Relaxed structures from a DFT study of OH adsorbed on Si(100)-(2×1), with one OH and one H on each dimer, and every OH on the same side of the row

They can include metastable forms and reference structures, such as a clean host or a free molecule. Learned potentials proposed many of the starting structures, and made any amorphous part.

A slab (H25O5Si56, net moment 1 μB), relaxed in r2SCAN+rVV10 with the first 32 atoms held:
86
Lattice="10.8715 0 0 0 10.8715 0 0 0 28" pbc="T T F"
H 0.806 0.806 5.006
H 6.239 0.804 5
H 1.912 1.912 5.006
H 7.35 1.914 5
H 3.524 3.524 5.006
H 8.957 3.522 5
H 4.63 4.63 5.006
H 10.068 4.632 5
H 0.804 6.239 5
H 6.242 6.242 5.006
H 7.348 7.348 5.006
H 1.914 7.35 5
H 3.522 8.957 5
H 8.959 8.959 5.006
H 4.632 10.068 5
H 10.066 10.066 5.006
Si 0 0 5.928
Si 5.436 0 5.928
Si 2.718 2.718 5.928
Si 8.154 2.718 5.928
Si 0 5.436 5.928
Si 5.436 5.436 5.928
Si 2.718 8.154 5.928
Si 8.154 8.154 5.928
Si 4.077 1.359 7.287
Si 9.513 1.359 7.287
Si 1.359 4.077 7.287
Si 6.795 4.077 7.287
Si 4.077 6.795 7.287
Si 9.513 6.795 7.287
Si 1.359 9.513 7.287
Si 6.795 9.513 7.287
Si 8.127 0.023 8.642
Si 5.45 2.691 8.637
Si 2.693 5.456 8.642
Si 0.017 8.123 8.638
Si 5.416 8.172 8.644
Si 2.736 10.87 8.643
Si 10.854 2.742 8.653
Si 8.191 5.413 8.652
Si 1.372 1.381 9.948
Si 4.055 4.054 9.915
Si 6.799 6.791 9.925
Si 9.501 9.498 9.909
Si 6.784 1.36 10.073
Si 9.538 4.086 10.104
Si 1.35 6.786 10.076
Si 4.083 9.531 10.058
Si 5.438 5.386 11.21
Si 0.012 10.842 11.205
Si 2.724 2.738 11.309
Si 8.152 8.149 11.26
Si 2.7 8.178 11.428
Si 8.142 2.724 11.458
Si 0.04 5.434 11.538
Si 5.436 10.868 11.484
Si 9.56 1.253 12.638
Si 4.191 6.782 12.562
Si 6.713 4.137 12.732
Si 9.449 6.866 12.742
Si 1.285 9.572 12.716
Si 4.015 1.409 12.756
Si 6.863 9.451 12.753
Si 1.464 4.015 12.853
Si 2.191 0.49 13.934
Si 0.428 2.148 13.909
Si 7.644 5.938 13.931
Si 5.912 7.619 13.896
Si 10.367 8.664 13.946
Si 8.67 10.389 13.948
Si 5.031 3.119 14.023
Si 3.076 4.391 14.623
H 2.526 0.109 15.339
H 5.586 2.587 15.309
H 7.974 5.582 15.345
H 10.746 8.305 15.345
O 10.665 2.411 15.426
H 3.872 6.454 15.389
O 5.229 7.884 15.401
O 8.252 0.016 15.476
O 3.216 5.756 15.518
H 8.806 0.726 15.823
O 2.395 3.374 15.781
H 0.468 2.811 15.995
H 5.774 8.277 16.089
H 2.851 3.417 16.628

A slab (H25O5Si56, net moment 1 μB), relaxed in r2SCAN+rVV10 with the first 32 atoms held:
86
Lattice="10.8715 0 0 0 10.8715 0 0 0 28" pbc="T T F"
H 0.806 0.806 5.006
H 6.239 0.804 5
H 1.912 1.912 5.006
H 7.35 1.914 5
H 3.524 3.524 5.006
H 8.957 3.522 5
H 4.63 4.63 5.006
H 10.068 4.632 5
H 0.804 6.239 5
H 6.242 6.242 5.006
H 7.348 7.348 5.006
H 1.914 7.35 5
H 3.522 8.957 5
H 8.959 8.959 5.006
H 4.632 10.068 5
H 10.066 10.066 5.006
Si 0 0 5.928
Si 5.436 0 5.928
Si 2.718 2.718 5.928
Si 8.154 2.718 5.928
Si 0 5.436 5.928
Si 5.436 5.436 5.928
Si 2.718 8.154 5.928
Si 8.154 8.154 5.928
Si 4.077 1.359 7.287
Si 9.513 1.359 7.287
Si 1.359 4.077 7.287
Si 6.795 4.077 7.287
Si 4.077 6.795 7.287
Si 9.513 6.795 7.287
Si 1.359 9.513 7.287
Si 6.795 9.513 7.287
Si 8.127 0.023 8.642
Si 5.45 2.691 8.637
Si 2.693 5.456 8.642
Si 0.017 8.123 8.638
Si 5.416 8.172 8.644
Si 2.736 10.87 8.643
Si 10.855 2.742 8.653
Si 8.191 5.413 8.652
Si 1.372 1.381 9.948
Si 4.055 4.054 9.915
Si 6.799 6.791 9.925
Si 9.501 9.499 9.909
Si 6.784 1.36 10.073
Si 9.539 4.086 10.104
Si 1.35 6.786 10.076
Si 4.083 9.531 10.058
Si 5.438 5.385 11.21
Si 0.012 10.842 11.205
Si 2.724 2.738 11.31
Si 8.152 8.149 11.26
Si 2.7 8.178 11.428
Si 8.143 2.724 11.458
Si 0.04 5.434 11.537
Si 5.436 10.868 11.483
Si 9.561 1.254 12.639
Si 4.191 6.781 12.561
Si 6.714 4.137 12.732
Si 9.449 6.867 12.742
Si 1.286 9.572 12.716
Si 4.015 1.41 12.756
Si 6.863 9.452 12.753
Si 1.464 4.016 12.854
Si 2.191 0.489 13.935
Si 0.429 2.148 13.911
Si 7.644 5.938 13.931
Si 5.912 7.619 13.895
Si 10.367 8.664 13.946
Si 8.67 10.39 13.948
Si 5.032 3.119 14.023
Si 3.078 4.391 14.625
H 2.528 0.109 15.34
H 5.586 2.587 15.309
H 7.974 5.582 15.345
H 10.745 8.305 15.346
O 10.663 2.408 15.428
H 3.876 6.456 15.391
O 5.227 7.882 15.399
O 8.251 0.016 15.476
O 3.223 5.754 15.522
H 8.809 0.723 15.825
O 2.397 3.371 15.78
H 0.463 2.81 15.998
H 5.77 8.277 16.087
H 2.862 3.4 16.623

A slab (H25O5Si56, net moment 1 μB), relaxed in r2SCAN+rVV10 with the first 32 atoms held:
86
Lattice="10.8715 0 0 0 10.8715 0 0 0 28" pbc="T T F"
H 0.806 0.806 5.006
H 6.239 0.804 5
H 1.912 1.912 5.006
H 7.35 1.914 5
H 3.524 3.524 5.006
H 8.957 3.522 5
H 4.63 4.63 5.006
H 10.068 4.632 5
H 0.804 6.239 5
H 6.242 6.242 5.006
H 7.348 7.348 5.006
H 1.914 7.35 5
H 3.522 8.957 5
H 8.959 8.959 5.006
H 4.632 10.068 5
H 10.066 10.066 5.006
Si 0 0 5.928
Si 5.436 0 5.928
Si 2.718 2.718 5.928
Si 8.154 2.718 5.928
Si 0 5.436 5.928
Si 5.436 5.436 5.928
Si 2.718 8.154 5.928
Si 8.154 8.154 5.928
Si 4.077 1.359 7.287
Si 9.513 1.359 7.287
Si 1.359 4.077 7.287
Si 6.795 4.077 7.287
Si 4.077 6.795 7.287
Si 9.513 6.795 7.287
Si 1.359 9.513 7.287
Si 6.795 9.513 7.287
Si 8.131 0.027 8.642
Si 5.463 2.703 8.637
Si 10.854 2.737 8.645
Si 8.156 5.419 8.642
Si 2.698 5.462 8.642
Si 0.03 8.137 8.639
Si 5.412 8.172 8.653
Si 2.741 10.835 8.652
Si 1.366 1.355 9.925
Si 4.095 4.094 9.914
Si 6.772 6.782 9.948
Si 9.527 9.525 9.911
Si 6.796 1.371 10.073
Si 9.496 4.074 10.057
Si 1.367 6.803 10.076
Si 4.071 9.49 10.105
Si 2.759 2.722 11.216
Si 8.181 8.144 11.208
Si 0.009 0 11.258
Si 5.418 5.42 11.302
Si 10.851 5.449 11.43
Si 5.427 0.022 11.462
Si 8.164 2.717 11.481
Si 2.72 8.116 11.533
Si 1.355 3.951 12.577
Si 6.895 9.47 12.645
Si 9.584 1.292 12.749
Si 4.013 1.451 12.736
Si 9.457 6.871 12.713
Si 1.299 9.585 12.743
Si 6.749 4.136 12.753
Si 4.127 6.67 12.84
Si 2.215 0.522 13.939
Si 0.515 2.243 13.933
Si 7.67 5.962 13.93
Si 5.989 7.703 13.87
Si 10.371 8.661 13.938
Si 8.641 10.351 13.936
Si 5.052 3.119 14.035
Si 3.801 5.074 14.643
H 2.587 0.17 15.343
H 5.59 2.547 15.307
O 2.294 4.829 15.339
H 8.033 5.642 15.342
H 10.719 8.285 15.343
O 5.552 8.175 15.426
O 0.1 2.755 15.454
O 8.027 10.655 15.459
H 0.695 3.462 15.74
H 6.128 8.83 15.837
O 4.675 5.634 15.924
H 8.541 0.367 16.025
H 4.956 6.564 15.977
H 2.287 5.273 16.197

A slab (H25O5Si56, net moment 1 μB), relaxed in r2SCAN+rVV10 with the first 32 atoms held:
86
Lattice="10.8715 0 0 0 10.8715 0 0 0 28" pbc="T T F"
H 0.806 0.806 5.006
H 6.239 0.804 5
H 1.912 1.912 5.006
H 7.35 1.914 5
H 3.524 3.524 5.006
H 8.957 3.522 5
H 4.63 4.63 5.006
H 10.068 4.632 5
H 0.804 6.239 5
H 6.242 6.242 5.006
H 7.348 7.348 5.006
H 1.914 7.35 5
H 3.522 8.957 5
H 8.959 8.959 5.006
H 4.632 10.068 5
H 10.066 10.066 5.006
Si 0 0 5.928
Si 5.436 0 5.928
Si 2.718 2.718 5.928
Si 8.154 2.718 5.928
Si 0 5.436 5.928
Si 5.436 5.436 5.928
Si 2.718 8.154 5.928
Si 8.154 8.154 5.928
Si 4.077 1.359 7.287
Si 9.513 1.359 7.287
Si 1.359 4.077 7.287
Si 6.795 4.077 7.287
Si 4.077 6.795 7.287
Si 9.513 6.795 7.287
Si 1.359 9.513 7.287
Si 6.795 9.513 7.287
Si 8.145 0.018 8.647
Si 5.444 2.702 8.638
Si 10.85 2.739 8.648
Si 2.703 5.444 8.647
Si 8.177 5.409 8.64
Si 0.022 8.149 8.637
Si 5.411 8.178 8.643
Si 2.737 10.849 8.648
Si 1.355 1.356 9.934
Si 6.792 6.787 9.913
Si 6.785 1.361 10.044
Si 4.058 4.047 9.957
Si 1.365 6.809 10.043
Si 9.547 9.538 9.952
Si 9.51 4.074 10.081
Si 4.076 9.514 10.082
Si 5.439 5.421 11.242
Si 8.182 8.135 11.212
Si 0.04 0.023 11.317
Si 2.712 2.656 11.3
Si 0.014 5.465 11.433
Si 5.448 0.013 11.455
Si 8.121 2.708 11.451
Si 2.711 8.143 11.465
Si 9.52 1.298 12.739
Si 1.426 4.05 12.686
Si 6.719 4.133 12.726
Si 4.143 6.716 12.721
Si 9.462 6.861 12.711
Si 6.884 9.433 12.662
Si 4.031 1.377 12.786
Si 1.332 9.563 12.774
Si 0.193 2.54 13.939
Si 7.678 5.919 13.916
Si 5.981 7.632 13.878
Si 10.377 8.643 13.943
Si 8.637 10.331 13.945
Si 4.936 3.216 13.958
Si 3.209 4.924 13.951
Si 2.711 10.865 14.197
H 1.846 0.875 15.036
H 4.19 9.299 15.175
H 8.021 5.588 15.332
O 3.533 10.002 15.315
H 5.314 2.886 15.365
O 10.464 3.089 15.386
O 5.494 8.1 15.423
H 10.704 8.261 15.351
O 2.63 5.301 15.467
O 8.038 10.631 15.473
H 0.127 3.76 15.824
H 6.14 8.63 15.905
H 8.553 0.344 16.036
H 3.174 5.883 16.006

A slab (H25O5Si56, net moment 1 μB), relaxed in r2SCAN+rVV10 with the first 32 atoms held:
86
Lattice="10.8715 0 0 0 10.8715 0 0 0 28" pbc="T T F"
H 0.806 0.806 5.006
H 6.239 0.804 5
H 1.912 1.912 5.006
H 7.35 1.914 5
H 3.524 3.524 5.006
H 8.957 3.522 5
H 4.63 4.63 5.006
H 10.068 4.632 5
H 0.804 6.239 5
H 6.242 6.242 5.006
H 7.348 7.348 5.006
H 1.914 7.35 5
H 3.522 8.957 5
H 8.959 8.959 5.006
H 4.632 10.068 5
H 10.066 10.066 5.006
Si 0 0 5.928
Si 5.436 0 5.928
Si 2.718 2.718 5.928
Si 8.154 2.718 5.928
Si 0 5.436 5.928
Si 5.436 5.436 5.928
Si 2.718 8.154 5.928
Si 8.154 8.154 5.928
Si 4.077 1.359 7.287
Si 9.513 1.359 7.287
Si 1.359 4.077 7.287
Si 6.795 4.077 7.287
Si 4.077 6.795 7.287
Si 9.513 6.795 7.287
Si 1.359 9.513 7.287
Si 6.795 9.513 7.287
Si 8.132 0.022 8.644
Si 5.456 2.695 8.642
Si 10.857 2.739 8.64
Si 8.17 5.417 8.639
Si 2.694 5.459 8.644
Si 0.02 8.131 8.642
Si 5.415 8.169 8.64
Si 2.738 10.86 8.639
Si 1.373 1.375 9.938
Si 4.072 4.073 9.917
Si 6.784 6.783 9.936
Si 9.51 9.509 9.92
Si 4.078 9.517 10.049
Si 6.794 1.36 10.079
Si 9.517 4.081 10.051
Si 1.356 6.795 10.079
Si 5.431 5.403 11.249
Si 8.155 8.144 11.238
Si 0.014 10.861 11.224
Si 2.737 2.732 11.27
Si 8.181 2.714 11.449
Si 2.713 8.18 11.447
Si 10.852 5.44 11.464
Si 5.442 10.85 11.459
Si 9.588 1.272 12.691
Si 3.997 1.382 12.715
Si 1.377 3.988 12.725
Si 6.777 4.152 12.709
Si 4.166 6.768 12.677
Si 9.442 6.868 12.728
Si 6.867 9.433 12.72
Si 1.289 9.582 12.722
Si 2.2 0.502 13.943
Si 0.474 2.186 13.943
Si 5.268 2.888 13.938
Si 2.906 5.264 13.918
Si 7.648 5.953 13.94
Si 5.934 7.65 13.937
Si 10.366 8.663 13.929
Si 8.653 10.37 13.926
O 4.066 4.072 14.659
H 5.789 2.385 15.241
H 2.584 0.118 15.338
H 8.023 5.564 15.336
H 10.743 8.292 15.33
O 2.328 5.85 15.354
O 10.757 2.55 15.464
O 5.365 8.047 15.458
O 8.143 10.798 15.457
H 4.276 4.332 15.573
H 2.59 6.748 15.582
H 8.701 0.575 15.899
H 5.889 8.701 15.932
H 0.361 3.224 15.958
